Relaxed crystal structures

Cs2ThCl6 (Fm-3m), relaxed in PBE:
{"group": "Fm-3m", "cell": {"a": 11.112}, "sites": [["Th", "4a", 0, 0, 0], ["Cs", "8c", 0.25, 0.25, 0.25], ["Cl", "24e", 0.2419, 0, 0]]}

PbThCl6 (R-3), relaxed in PBE:
{"group": "R-3", "cell": {"a": 7.058, "c": 19.409}, "sites": [["Th", "3a", 0, 0, 0], ["Pb", "3b", 0, 0, 0.5], ["Cl", "18f", 0.3092, 0.3157, 0.0802]]}

ThICl3 (I213), relaxed in PBE:
{"group": "I2_13", "cell": {"a": 12.07}, "sites": [["Th", "8a", 0.1735, 0.1735, 0.1735], ["I", "8a", 0.316, 0.316, 0.316], ["Cl", "24c", 0.0561, 0.3727, 0.1699]]}

ThI2Cl2 (I4122), relaxed in PBE:
{"group": "I4_122", "cell": {"a": 10.918, "c": 15.508}, "sites": [["Th", "8d", 0.1651, 0.1651, 0], ["I", "8e", -0.1319, 0.1319, 0], ["I", "8f", 0.386, 0.25, 0.125], ["Cl", "16g", 0.0973, 0.1153, 0.1735]]}

RaThCl6 (Fdd2), relaxed in PBE:
{"group": "Fdd2", "cell": {"a": 8.25, "b": 13.74, "c": 27.846}, "sites": [["Th", "8a", 0, 0, 0], ["Ra", "8a", 0, 0, 0.1664], ["Cl", "16b", 0.2181, -0.0086, 0.0722], ["Cl", "16b", -0.0214, -0.1955, -0.007], ["Cl", "16b", 0.2374, -0.0207, -0.0662]]}

ThI2Cl2 (I212121), relaxed in PBE:
{"group": "I2_12_12_1", "cell": {"a": 14.145, "b": 12.024, "c": 13.319}, "sites": [["Th", "8d", 0.1543, 0.1891, 0.1622], ["Cl", "8d", 0.2424, 0.3358, 0.2658], ["Cl", "8d", 0.0366, 0.3772, 0.151], ["I", "8d", 0.1622, 0.0784, 0.3773], ["I", "8d", 0.3675, 0.1784, 0.0765]]}

Pt3Th2Cl14 (C2/m), relaxed in PBE:
{"group": "C2/m", "cell": {"a": 11.484, "b": 14.713, "c": 11.806, "beta": 126.48}, "sites": [["Th", "4i", 0.1087, 0, 0.8871], ["Pt", "2c", 0, 0, 0.5], ["Pt", "4e", 0.25, 0.25, 0], ["Cl", "4i", 0.1603, 0, 0.1503], ["Cl", "4i", 0.2146, 0, 0.7254], ["Cl", "4i", 0.8732, 0, 0.5956], ["Cl", "8j", 0.0327, 0.184, 0.8212], ["Cl", "8j", 0.3609, 0.1096, 0.0488]]}

PbThCl6 (F222), relaxed in PBE:
{"group": "F222", "cell": {"a": 17.09, "b": 17.021, "c": 12.711}, "sites": [["Th", "8e", 0.1286, 0, 0], ["Pb", "8i", 0.25, 0.1306, 0.25], ["Cl", "8f", 0, 0.1027, 0], ["Cl", "8j", 0.1411, 0.25, 0.25], ["Cl", "16k", 0.2327, 0.1162, 0.0167], ["Cl", "16k", 0.1283, -0.0025, 0.2086]]}

Pb3Th2Cl14 (C2), relaxed in PBE:
{"group": "C2", "cell": {"a": 18.111, "b": 11.909, "c": 15.714, "beta": 132.05}, "sites": [["Th", "4c", 0.1522, 0, 0.3225], ["Pb", "4c", 0.3755, 0.2744, 0.4788], ["Pb", "2a", 0, 0.096, 0], ["Cl", "4c", 0.1538, -0.0498, 0.1516], ["Cl", "4c", 0.955, 1.0208, 0.1369], ["Cl", "4c", 0.4241, 0.2654, 0.3436], ["Cl", "4c", 0.3505, 0.0311, 0.4819], ["Cl", "4c", 0.126, 1.0213, 0.47], ["Cl", "4c", 0.149, 0.217, 0.265], ["Cl", "4c", 0.159, 0.7797, 0.3556]]}

Tl2ThCl6 (Fd-3m), relaxed in PBE:
{"group": "Fd-3m", "origin": 2, "cell": {"a": 18.87}, "sites": [["Th", "8a", 0.125, 0.125, 0.125], ["Tl", "16c", 0, 0, 0], ["Cl", "48f", 0.2679, 0.125, 0.125]]}

Tl2ThCl6 (P-3m1), relaxed in PBE:
{"group": "P-3m1", "cell": {"a": 7.729, "c": 6.337}, "sites": [["Th", "1a", 0, 0, 0], ["Tl", "2d", "1/3", "2/3", 0.8663], ["Cl", "6i", 0.1692, -0.1692, 0.2303]]}

Tl2ThCl6 (P21/c), relaxed in PBE:
{"group": "P2_1/n", "cell": {"a": 7.773, "b": 8.113, "c": 11.329, "beta": 97.36}, "sites": [["Th", "2a", 0, 0, 0], ["Tl", "4e", 0.5424, 0.9213, 0.2207], ["Cl", "4e", 0.1628, 0.0896, 0.2146], ["Cl", "4e", 0.719, 0.1775, 0.0411], ["Cl", "4e", 0.1443, 0.2597, 0.9011]]}
